Relaxed crystal structures

LaPtGe (R32), relaxed in r2SCAN:
{"group": "R32", "cell": {"a": 7.664, "c": 11.87}, "sites": [["La", "9d", 0.636, 0, 0], ["Pt", "9e", 0.3398, 0, 0.5], ["Ge", "3b", 0, 0, 0.5], ["Ge", "6c", 0, 0, 0.1247]]}

LaPtGe (P-62m), relaxed in r2SCAN:
{"group": "P-62m", "cell": {"a": 7.709, "c": 7.786}, "sites": [["La", "3f", 0.6365, 0, 0], ["La", "3g", 0.6828, 0, 0.5], ["Pt", "6i", 0.3308, 0, 0.248], ["Ge", "2e", 0, 0, 0.1878], ["Ge", "4h", "1/3", "2/3", 0.2776]]}

ThAuGe (P63/mmc), relaxed in r2SCAN:
{"group": "P6_3/mmc", "cell": {"a": 4.362, "c": 8.37}, "sites": [["Th", "2a", 0, 0, 0], ["Au", "2c", "1/3", "2/3", 0.25], ["Ge", "2d", "1/3", "2/3", 0.75]]}

AcPtGe (P63/mmc), relaxed in r2SCAN:
{"group": "P6_3/mmc", "cell": {"a": 4.378, "c": 8.945}, "sites": [["Ac", "2a", 0, 0, 0], ["Pt", "2c", "1/3", "2/3", 0.25], ["Ge", "2d", "1/3", "2/3", 0.75]]}
